Relaxed point defects in MgCd3S4 (Pmn21)

Each is one defect in a periodic cell, named by the atoms that it adds and removes. Nearby atoms may have rearranged, and its site needn't be the most stable one. Unless it was free, the lattice is the bulk crystal's, which may come from another functional.

Mg in place of one S atom (Cd18Mg7S23, charge -2), relaxed in r2SCAN+rVV10:
48
Lattice="0 7.1122 -6.6729 8.2164 0 -6.6729 -8.2164 -7.1122 -6.6729" pbc="T T T"
S 0.067 -1.294 -17.73
Cd 0.285 0.802 -16.076
S -1.946 -2.507 -14.25
S 1.932 -2.266 -14.185
S 3.665 1.264 -14.056
S 6.3 4.799 -14.101
Mg -0.134 -0.961 -13.687
Cd -3.742 -0.877 -13.415
Cd 1.004 2.442 -13.387
Cd -1.937 -4.832 -13.271
Cd -1.507 1.068 -12.285
S 0.161 -1.151 -11.076
S 6.116 2.255 -10.959
S 2.066 -4.865 -10.858
S 4.169 -1.183 -10.859
S -4.125 -1.057 -10.846
S 2.15 2.296 -10.796
S 4.19 5.988 -10.84
S -1.951 -4.749 -10.681
Mg -4.052 -5.908 -10.156
Cd -1.975 -2.202 -10.197
Mg 4.148 1.144 -10.07
Cd 6.253 4.65 -10.133
Cd 2.105 -2.477 -10.041
Cd -6.134 -2.41 -10.049
S -2.087 2.223 -10.046
Cd 2.167 4.673 -10.001
Mg -4.256 1.167 -9.787
Cd 0.25 1.067 -9.719
Mg -1.681 -4.756 -7.989
S -4.047 -5.654 -7.76
S -8.132 -6.017 -7.571
S -1.987 -2.291 -7.615
S 4.18 1.23 -7.607
S 2.078 -2.288 -7.524
S 2.255 4.91 -7.473
S 0.049 1.105 -7.226
Cd -2.26 2.288 -6.924
Cd -4.11 -1.133 -6.768
Mg 0.149 5.906 -6.772
Cd -6.141 -4.665 -6.704
Mg 0.05 -1.281 -6.7
Cd 4.152 -1.156 -6.715
Cd 2.142 2.488 -6.74
S 0.074 -1.297 -4.251
S 2.145 2.311 -4.203
Cd 0.006 1.13 -3.461
Cd -2.01 -2.371 -3.308

Mg in place of one S atom (Cd18Mg7S23, charge -4), relaxed in r2SCAN+rVV10:
48
Lattice="0 7.1122 -6.6729 8.2164 0 -6.6729 -8.2164 -7.1122 -6.6729" pbc="T T T"
S -0.034 -1.215 -17.613
S 2.02 2.215 -17.322
Cd -0.503 0.781 -15.569
S -4.135 1.186 -14.206
Cd 0.558 3.089 -14.164
S 6.207 4.83 -14.156
S 0.014 -6.048 -14.136
S 1.947 -2.558 -14.12
S -1.998 -2.472 -14.088
Cd 1.903 0.78 -13.981
Mg -0.042 -1.165 -13.369
Mg -2.036 2.194 -13.404
Cd -4.014 -1.17 -13.289
Cd -1.988 -4.815 -13.179
Cd 0.171 1.28 -11.696
S -0.074 -1.333 -10.906
S -2.216 2.37 -10.93
S -4.108 -1.167 -10.752
S 4.07 -1.086 -10.799
S 2.261 2.441 -10.756
S -2.102 -4.871 -10.705
S 6.124 2.342 -10.722
S 4.1 6.017 -10.723
Mg -4.113 -5.908 -9.959
Cd 2.009 -2.445 -10.044
Cd -6.235 -2.348 -9.984
Mg -4.1 1.196 -10.024
Mg 4.081 1.206 -9.963
Cd 2.003 4.725 -9.967
Cd -2.049 -2.472 -9.896
Cd 6.182 4.77 -9.947
S -3.737 1.089 -7.647
S -0.006 1.259 -7.601
S 1.98 -1.853 -7.533
S 4.186 1.242 -7.537
S 2.04 4.811 -7.405
S -2.059 -2.411 -7.333
Cd -4.198 -1.221 -6.674
Mg -0.12 -0.947 -6.716
Cd 2.038 2.324 -6.732
Mg 0.008 5.897 -6.653
Cd 4.149 -1.123 -6.577
Cd -1.921 2.445 -6.584
Cd -6.155 -4.866 -6.437
S -0.045 -1.179 -4.247
S 2.126 2.332 -4.146
Cd -2.123 -2.432 -3.383
Cd 0.027 1.179 -3.314

Mg in place of one S atom (Cd18Mg7S23, charge +3, atomic moments summing to 0.3 μB), relaxed in r2SCAN+rVV10:
48
Lattice="0 7.1122 -6.6729 8.2164 0 -6.6729 -8.2164 -7.1122 -6.6729" pbc="T T T"
S 0.044 -1.093 -17.473
Cd 0.214 1.341 -16.763
S -3.754 1.042 -14.385
S 0.078 1.329 -14.251
S -1.818 -2.409 -14.051
S 4.114 1.167 -14.112
S 6.324 4.75 -14.006
S 0.044 -5.865 -13.936
S 1.918 -2.438 -13.949
Mg 0.028 -0.886 -13.491
Cd -4.009 -1.259 -13.31
Cd -1.977 2.461 -13.273
Cd 2.109 2.413 -13.224
Mg 0.032 -3.616 -12.399
S -1.948 -4.671 -11.029
S -0.013 -1.353 -11.034
S -4.146 -1.102 -10.772
S -2.034 2.288 -10.76
S 4.155 5.902 -10.755
S 4.139 -1.285 -10.706
S 2.135 2.259 -10.728
S -6.015 -4.805 -10.595
S 6.129 2.283 -10.644
Mg -3.873 -6.003 -10.168
Mg 4.103 1.061 -9.998
Cd 6.231 4.727 -9.972
Cd -2.13 -2.358 -9.924
Cd -6.188 -2.329 -9.934
Cd 2.025 -2.332 -9.879
Cd 0.06 1.116 -9.916
Cd 2.107 4.658 -9.899
Mg -3.782 1.024 -9.779
Cd -5.882 -4.909 -7.72
S 3.868 1.031 -7.563
S 1.987 -2.35 -7.404
S -2.013 -2.293 -7.43
S -0.019 1.063 -7.388
S 2.058 4.768 -7.354
Cd 5.859 2.235 -6.979
Cd 4.156 -1.317 -6.603
Mg 0.004 -1.213 -6.554
Mg 0.082 5.954 -6.563
Cd -4.117 -1.216 -6.545
Cd -2.023 2.346 -6.525
Cd 1.959 2.379 -6.542
S 0.056 -1.269 -4.122
Cd 0.003 1.082 -3.279
Cd -1.975 -2.44 -3.179

Mg in place of one S atom (Cd18Mg7S23, charge -1, atomic moments summing to 0.4 μB), relaxed in r2SCAN+rVV10:
48
Lattice="0 7.1122 -6.6729 8.2164 0 -6.6729 -8.2164 -7.1122 -6.6729" pbc="T T T"
S 0.071 -1.158 -17.618
Cd 0.339 1.03 -16.209
S 0.011 -5.956 -14.205
S -1.924 -2.306 -14.178
S 1.955 -2.199 -14.186
S 3.947 1.136 -14.101
S 6.268 4.839 -14.038
Cd 1.455 2.06 -13.658
Mg -0.036 -0.84 -13.558
Cd -4.018 -1.035 -13.474
Cd -2.027 -4.717 -13.331
Cd -1.417 1.269 -12.256
S 0.104 -1.14 -11.023
S 2.195 -4.802 -10.909
S -4.056 -1.033 -10.892
S 2.119 2.286 -10.916
S 6.126 2.346 -10.893
S 4.127 5.957 -10.859
S 4.168 -1.145 -10.827
S -2.014 -4.795 -10.711
Mg -4.147 -5.951 -10.19
Cd -6.1 -2.324 -10.053
Cd -1.989 -2.272 -10.148
Mg 4.131 1.203 -10.102
Cd 2.097 4.64 -10.052
Cd 6.236 4.745 -10.075
Cd 2.102 -2.428 -10.046
S -1.994 2.301 -10.023
Mg -4.135 1.189 -9.849
Cd 0.306 1.079 -9.689
Mg -1.883 -4.966 -8.09
S -4.186 -5.812 -7.777
S -1.935 -2.523 -7.567
S 4.138 1.209 -7.627
S 2.017 -2.481 -7.508
S 2.066 4.827 -7.505
S 0.08 1.01 -7.216
Cd -6.189 -4.623 -6.756
Cd -2.116 2.338 -6.844
Mg 0.038 -1.365 -6.68
Cd -4.014 -1.269 -6.717
Cd 4.059 -1.195 -6.73
Cd 2.121 2.434 -6.695
Mg 0.076 5.985 -6.686
S 0.045 -1.244 -4.244
S 2.108 2.387 -4.169
Cd -0.005 1.166 -3.418
Cd -2.008 -2.297 -3.241

Mg in place of one S atom (Cd18Mg7S23, charge -3, atomic moments summing to 0.4 μB), relaxed in r2SCAN+rVV10:
48
Lattice="0 7.1122 -6.6729 8.2164 0 -6.6729 -8.2164 -7.1122 -6.6729" pbc="T T T"
S -0.041 -1.128 -17.541
S 2.035 2.251 -17.408
Cd -0.085 1.091 -15.856
S -4.052 1.175 -14.304
S 0.045 -6.022 -14.198
S 1.992 -2.578 -14.204
S 6.235 4.8 -14.163
S -2.001 -2.402 -14.109
Cd 0.548 3.124 -13.784
Cd 1.768 0.74 -13.744
Mg -2.069 2.27 -13.401
Mg 0.02 -1.291 -13.346
Cd -4.052 -1.156 -13.281
Cd -1.909 -4.763 -13.185
Cd 0.251 1.314 -11.44
S -0.101 -1.315 -10.908
S -2.212 2.299 -10.943
S 4.102 -1.102 -10.83
S 4.099 5.981 -10.753
S -2.049 -4.883 -10.691
S -4.132 -1.172 -10.746
S 6.105 2.335 -10.723
Mg -4.147 -5.897 -10.079
Cd -6.251 -2.456 -10.094
Cd 2.017 -2.407 -10.087
Mg -4.128 1.173 -10.017
S 2.098 2.323 -10.003
Cd 2.014 4.783 -9.964
Cd 6.183 4.755 -9.971
Cd -2.08 -2.469 -9.911
Mg 4.149 1.151 -9.887
S 1.984 -1.909 -7.58
S -3.979 1.204 -7.614
S -0.183 1.174 -7.595
S -2.079 -2.397 -7.357
S 4.285 1.198 -7.448
S 2.003 4.893 -7.368
Cd 1.985 2.309 -7.153
Cd -4.2 -1.182 -6.724
Mg -0.117 -0.989 -6.715
Cd 4.161 -1.17 -6.61
Cd -2.027 2.42 -6.582
Mg -0.022 5.957 -6.61
Cd -6.093 -4.899 -6.544
S 2.111 2.297 -4.365
S -0.045 -1.227 -4.265
Cd -2.106 -2.479 -3.385
Cd 0.066 1.17 -3.401

Cd in place of one S atom (Cd19Mg6S23, charge +2), relaxed in r2SCAN+rVV10:
48
Lattice="0 7.1122 -6.6729 8.2164 0 -6.6729 -8.2164 -7.1122 -6.6729" pbc="T T T"
S 0.009 -1.204 -17.312
Cd -0.009 1.349 -16.65
Mg 0.01 -1.219 -14.815
S -4.109 1.237 -14.247
S 4.114 1.212 -14.232
S -1.969 -2.332 -14.062
S 2.008 -2.32 -14.091
S 0.006 -6.056 -14.042
S -0.002 1.057 -14.034
S 6.233 4.771 -14.034
Cd -2.049 -4.78 -13.357
Cd -4.126 -1.136 -13.408
Cd -2.071 2.38 -13.328
Cd 2.077 2.365 -13.319
Cd 0.013 -1.12 -11.691
S -4.05 -1.04 -10.851
S -2.125 -4.725 -10.799
S 2.111 -4.721 -10.797
S 4.096 -1.144 -10.774
S 6.124 2.248 -10.752
S -2.106 2.338 -10.789
S 2.125 2.31 -10.78
S 4.068 5.989 -10.766
Mg -4.108 -5.934 -9.997
Cd -5.961 -2.451 -10.025
Mg 4.106 1.149 -9.958
Mg -4.109 1.227 -9.974
Cd 5.995 4.613 -10.002
Cd -2.133 -2.368 -9.94
Cd 2.109 -2.375 -9.915
Cd 0.001 1.366 -9.883
Cd 2.022 4.726 -9.932
S -1.984 -2.329 -7.452
S 4.1 1.183 -7.538
S 1.963 -2.342 -7.431
S 0.002 1.096 -7.419
S 1.973 4.768 -7.384
Cd -6.181 -4.752 -6.676
Mg -0.007 -1.19 -6.613
Cd 4.095 -1.182 -6.638
Cd -4.081 -1.133 -6.64
Cd -2.049 2.357 -6.613
Cd 2.064 2.357 -6.627
Mg 0 5.895 -6.51
S -0.015 -1.235 -4.193
S 2.1 2.293 -4.091
Cd -2.05 -2.371 -3.23
Cd 0.015 1.106 -3.237

Cd in place of one S atom (Cd19Mg6S23, charge +4), relaxed in r2SCAN+rVV10:
48
Lattice="0 7.1122 -6.6729 8.2164 0 -6.6729 -8.2164 -7.1122 -6.6729" pbc="T T T"
S -0.012 -1.194 -17.532
Cd 0.031 1.386 -16.883
Mg -0.038 -1.178 -15.196
S 4.102 1.225 -14.194
S -4.082 1.289 -14.218
S -0.001 1.072 -14.11
S 6.19 4.746 -14.052
S 0.017 -5.983 -14.022
S -1.879 -2.2 -13.952
S 1.863 -2.19 -14.004
Cd -2.053 -4.716 -13.417
Cd -4.16 -1.086 -13.421
Cd -2.055 2.388 -13.257
Cd 2.083 2.37 -13.267
Cd -0.02 -0.998 -12.53
S -2.145 -4.78 -10.842
S 2.204 -4.769 -10.837
S -4.028 -1.09 -10.845
S 2.101 2.199 -10.755
S 4.118 -1.13 -10.748
S 6.116 2.198 -10.671
S -2.098 2.273 -10.746
S 4.05 5.96 -10.709
Cd -6.026 -2.427 -10.213
Cd 5.999 4.586 -10.216
Mg -4.093 -5.98 -9.954
Mg -4.08 1.142 -9.92
Mg 4.089 1.128 -9.86
Cd 2.044 4.627 -9.935
Cd -2.508 -2.646 -9.697
Cd 2.545 -2.639 -9.653
Cd -0.006 1.678 -9.62
S 4.088 1.222 -7.462
S 2.01 4.741 -7.391
S -2.025 -2.317 -7.335
S 1.98 -2.333 -7.309
S 0 1.124 -7.254
Cd -6.157 -4.679 -6.732
Mg -0.006 5.906 -6.739
Mg -0.015 -1.183 -6.556
Cd -4.125 -1.094 -6.59
Cd 4.128 -1.13 -6.579
Cd -2.087 2.365 -6.534
Cd 2.074 2.373 -6.507
S 0.02 -1.28 -4.142
S 2.112 2.283 -3.977
Cd -2.042 -2.39 -3.254
Cd 0.023 1.061 -3.213

Cd in place of one S atom (Cd19Mg6S23, charge -2), relaxed in r2SCAN+rVV10:
48
Lattice="0 7.1122 -6.6729 8.2164 0 -6.6729 -8.2164 -7.1122 -6.6729" pbc="T T T"
S -0.06 -1.155 -17.575
Cd -0.326 1.105 -16.294
Cd 1.734 2.373 -14.425
S -4.133 1.174 -14.277
S -0.046 -6.03 -14.21
S 2.013 -2.364 -14.224
S 4.046 1.179 -14.23
S 6.218 4.806 -14.11
S -1.985 -2.423 -14.003
S -0.243 0.861 -13.69
Cd -2.051 -4.849 -13.254
Cd -4.088 -1.16 -13.313
Cd -2.18 2.384 -13.212
Mg 0.069 -1.436 -13.082
S 2.128 2.291 -10.97
S 4.417 -0.882 -10.875
S -4.065 -0.901 -10.773
S 6.08 2.442 -10.808
S -2.337 -4.735 -10.749
Cd 1.594 -4.51 -10.656
S 0.299 -1.588 -10.677
S -1.918 2.314 -10.687
S 4.123 6.001 -10.644
Cd -6.14 -2.218 -10.062
Cd 0.207 0.916 -10.138
Mg -4.287 -5.892 -10.001
Cd -2.031 -2.31 -10.012
Mg 4.076 1.326 -9.995
Mg -4.056 1.489 -9.966
Cd 2.062 4.588 -10.048
Cd 6.207 4.768 -9.868
Cd 3.131 -2.623 -9.589
S -0.078 1.131 -7.526
S 4.069 1.196 -7.55
S 2.003 4.78 -7.457
S -2.001 -2.368 -7.44
S 2.035 -2.216 -7.217
Cd -4.15 -1.189 -6.694
Mg -0.028 -1.141 -6.674
Cd -2.14 2.381 -6.689
Cd 1.978 2.35 -6.687
Mg 0.01 5.948 -6.658
Cd -6.153 -4.793 -6.538
Cd 4.16 -1.135 -6.49
S 0.102 -1.159 -4.238
S 2.001 2.434 -4.144
Cd -0.09 1.196 -3.36
Cd -1.909 -2.361 -3.325

Cd in place of one S atom (Cd19Mg6S23, charge -4), loosely relaxed in r2SCAN+rVV10:
48
Lattice="0 7.1122 -6.6729 8.2164 0 -6.6729 -8.2164 -7.1122 -6.6729" pbc="T T T"
S -0.223 -1.28 -17.675
Cd 2.105 1.969 -17.436
Cd -0.378 1.332 -16.751
Cd 1.937 2.305 -14.654
S 1.999 -2.183 -14.439
S -0.029 -6.055 -14.251
S -4.177 1.181 -14.283
S 4.267 1.158 -14.106
S 6.22 4.798 -14.109
S -1.958 -2.388 -14.043
S -0.201 0.986 -13.992
Cd -2.046 -4.844 -13.414
Mg 0.091 -1.266 -13.251
Cd -4.058 -1.112 -13.22
Cd -2.168 2.305 -13.233
S -2.578 -4.842 -10.963
S 2.143 2.31 -11.018
S -3.654 -1.268 -10.752
S 0.245 -1.284 -10.825
S 4.151 -1.073 -10.843
S -1.922 2.342 -10.696
S 6.044 2.307 -10.729
S 4.058 5.948 -10.686
Mg 4.006 1.197 -10.056
Mg -4.441 -5.958 -9.996
Cd -1.702 -2.674 -9.998
Cd 0.196 1.111 -10.04
Cd 2.024 4.574 -10.021
Cd 2.302 -2.631 -9.917
Cd -6.161 -0.677 -9.915
Mg -3.756 1.014 -9.879
Cd 6.144 4.689 -9.884
S 4.043 1.173 -7.619
S 2.051 4.77 -7.451
S -1.953 -2.418 -7.439
S 0.028 1.12 -7.445
S 2.022 -2.23 -7.274
Cd -4.132 -1.256 -6.71
Mg 0.036 5.93 -6.683
Cd -6.251 -4.535 -6.62
Mg -0.008 -1.187 -6.626
Cd -1.982 2.416 -6.576
Cd 4.129 -1.15 -6.544
Cd 2.074 2.372 -6.522
S -0.027 -1.269 -4.199
S 1.941 2.49 -4.054
Cd -0.021 1.135 -3.407
Cd -2.127 -2.376 -3.29

Cd in place of one S atom (Cd19Mg6S23, charge +1, atomic moments summing to 0.5 μB), loosely relaxed in r2SCAN+rVV10:
48
Lattice="0 7.1122 -6.6729 8.2164 0 -6.6729 -8.2164 -7.1122 -6.6729" pbc="T T T"
S -0.029 -1.144 -17.311
Cd 0.067 1.441 -16.642
Mg -0.051 -1.186 -14.797
S 4.123 1.195 -14.254
S -4.116 1.264 -14.184
S -2.045 -2.354 -14.144
S 1.951 -2.302 -14.075
S 0.029 -6.038 -14.025
S -0.002 1.088 -14.048
S 6.226 4.774 -14.027
Cd -4.151 -1.124 -13.362
Cd -2.051 -4.784 -13.334
Cd 2.101 2.371 -13.332
Cd -2.052 2.394 -13.239
Cd -0.242 -1.3 -11.689
S -2.145 -4.802 -10.787
S 4.226 -1.179 -10.778
S -4.202 -0.987 -10.818
S 2.221 2.342 -10.8
S 6.195 2.261 -10.795
S 4.034 6.011 -10.783
S 2.137 -4.477 -10.713
S -1.916 2.177 -10.712
Cd 5.96 4.622 -10.061
Cd -6.057 -2.451 -10.001
Cd -2.231 -2.381 -10.021
Mg 4.188 1.136 -10.021
Mg -4.098 1.319 -10.005
Mg -4.115 -5.946 -9.937
Cd 1.956 -1.937 -9.945
Cd 0.286 0.937 -9.939
Cd 2.02 4.706 -9.925
S 4.117 1.186 -7.585
S -2.008 -2.349 -7.492
S 1.957 -2.34 -7.44
S 0.03 1.077 -7.426
S 1.958 4.764 -7.372
Cd 4.071 -1.175 -6.66
Cd -2.026 2.337 -6.671
Cd -6.184 -4.715 -6.568
Cd -4.092 -1.151 -6.639
Mg -0.023 -1.209 -6.613
Cd 2.079 2.338 -6.637
Mg -0.011 5.902 -6.502
S -0.012 -1.249 -4.185
S 2.118 2.294 -4.09
Cd -1.989 -2.511 -3.233
Cd 0.045 1.088 -3.23

Cd in place of one S atom (Cd19Mg6S23, charge +3, atomic moments summing to 0.5 μB), relaxed in r2SCAN+rVV10:
48
Lattice="0 7.1122 -6.6729 8.2164 0 -6.6729 -8.2164 -7.1122 -6.6729" pbc="T T T"
S -0.004 -1.193 -17.407
Cd 0.004 1.371 -16.713
Mg -0.003 -1.186 -15.012
S 4.113 1.217 -14.216
S -4.097 1.257 -14.239
S 0.008 -6.024 -14.042
S -1.896 -2.261 -13.986
S 1.919 -2.254 -14.031
S 0.007 1.029 -14.026
S 6.215 4.761 -14.039
Cd -2.048 -4.752 -13.386
Cd -4.134 -1.117 -13.418
Cd -2.063 2.374 -13.297
Cd 2.089 2.365 -13.29
Cd 0.004 -1.104 -12.166
S -4.068 -1.055 -10.851
S -2.13 -4.751 -10.819
S 2.139 -4.747 -10.82
S 4.122 -1.118 -10.776
S -2.117 2.322 -10.774
S 2.123 2.275 -10.765
S 6.12 2.244 -10.712
S 4.063 5.971 -10.729
Cd -6.005 -2.445 -10.076
Mg -4.106 -5.954 -9.984
Mg -4.102 1.196 -9.95
Cd 6 4.61 -10.037
Mg 4.104 1.151 -9.907
Cd 2.023 4.692 -9.925
Cd -2.335 -2.492 -9.839
Cd 2.351 -2.505 -9.795
Cd -0.008 1.484 -9.803
S 4.095 1.197 -7.495
S -1.999 -2.331 -7.406
S 1.97 -2.34 -7.375
S -0.002 1.104 -7.371
S 1.993 4.758 -7.382
Cd -6.173 -4.728 -6.713
Mg -0.013 -1.183 -6.59
Cd 4.114 -1.165 -6.598
Cd -4.1 -1.12 -6.631
Cd -2.059 2.362 -6.577
Cd 2.06 2.361 -6.582
Mg -0.002 5.901 -6.61
S -0.002 -1.249 -4.176
S 2.101 2.29 -4.046
Cd -2.042 -2.372 -3.233
Cd 0.013 1.09 -3.234

Cd in place of one S atom (Cd19Mg6S23, charge -1, atomic moments summing to 0.5 μB), loosely relaxed in r2SCAN+rVV10:
48
Lattice="0 7.1122 -6.6729 8.2164 0 -6.6729 -8.2164 -7.1122 -6.6729" pbc="T T T"
S -0.093 -1.159 -17.622
Cd -0.258 1.161 -16.517
S 1.981 -2.285 -14.263
S -4.103 1.21 -14.28
S 4.061 1.134 -14.174
S 6.18 4.765 -14.153
S -1.985 -2.335 -14.042
S -0.055 1.032 -13.955
Cd -2.024 -4.759 -13.283
Cd -4.109 -1.126 -13.322
Cd -2.086 2.375 -13.276
Cd 2.014 2.354 -13.283
Mg 0.045 -1.274 -13.174
Cd 1.578 -4.333 -10.917
S -2.338 -4.69 -10.786
S 0.244 -1.546 -10.773
S 4.272 -1.014 -10.8
S -4.111 -0.882 -10.788
S 6.047 2.419 -10.827
S -1.944 2.248 -10.743
S 2.109 2.277 -10.723
S 4.119 6.013 -10.666
Cd -6.168 -2.206 -10.108
Mg -4.26 -5.881 -10.014
Cd -2.063 -2.267 -10.046
Cd 0.1 0.864 -10.049
Mg 4.137 1.212 -9.954
Cd 2.06 4.687 -9.989
Mg -4.108 1.459 -9.923
Cd 6.187 4.752 -9.897
Cd 3.228 -2.926 -9.396
S 8.109 1.053 -7.607
S -2.017 -2.361 -7.474
S -0.031 1.104 -7.48
S 4.099 1.212 -7.524
S 1.993 4.79 -7.433
S 2.039 -2.296 -7.205
Cd -6.239 -4.756 -6.851
Mg -0.036 -1.191 -6.696
Cd -2.1 2.354 -6.7
Cd 2.018 2.362 -6.67
Mg -0.036 5.928 -6.699
Cd -4.145 -1.248 -6.624
Cd 4.158 -1.114 -6.51
S 0.066 -1.204 -4.264
S 2.001 2.429 -4.127
Cd -1.946 -2.411 -3.377
Cd -0.104 1.175 -3.447

Cd in place of one S atom (Cd19Mg6S23, charge -3, atomic moments summing to 0.4 μB), relaxed in r2SCAN+rVV10:
48
Lattice="0 7.1122 -6.6729 8.2164 0 -6.6729 -8.2164 -7.1122 -6.6729" pbc="T T T"
S -0.185 -1.545 -17.728
Cd 2.029 1.939 -17.386
Cd -0.384 0.859 -16.643
Cd 2.018 2.386 -14.582
S 1.987 -2.191 -14.39
S -4.122 1.215 -14.309
S 0.009 -6.025 -14.216
S -1.961 -2.356 -14.071
S 4.279 1.145 -14.139
S 6.192 4.806 -14.128
S -0.155 1.04 -14.026
Cd -2.007 -4.797 -13.395
Cd -4.097 -1.114 -13.351
Mg 0.071 -1.232 -13.256
Cd -2.135 2.346 -13.252
S 2.155 2.306 -11.046
S -2.273 -4.858 -10.873
S -3.801 -1.28 -10.847
S 0.113 -1.223 -10.827
S 4.051 -1.129 -10.773
S 6.062 2.208 -10.731
S -1.966 2.352 -10.719
S 4.096 5.977 -10.706
Cd 2.029 4.601 -10.102
Mg -4.29 -5.906 -10.038
Cd 0.194 1.182 -10.016
Mg 3.991 1.171 -10.028
Cd -1.841 -2.558 -9.939
Cd 2.108 -2.608 -9.921
Cd -6.182 -0.787 -9.902
Mg -3.735 0.964 -9.887
Cd 6.074 4.585 -9.91
S 4.079 1.238 -7.587
S 2.027 4.779 -7.529
S -1.984 -2.356 -7.403
S 0.028 1.164 -7.443
S 2.007 -2.169 -7.264
Mg 0.02 5.928 -6.735
Cd -6.171 -4.566 -6.601
Cd -4.176 -1.233 -6.627
Mg -0.023 -1.132 -6.607
Cd 4.131 -1.1 -6.569
Cd -1.99 2.44 -6.569
Cd 2.07 2.416 -6.532
S -0.044 -1.23 -4.187
S 2.06 2.502 -4.062
Cd 0.08 1.18 -3.383
Cd -2.136 -2.353 -3.303
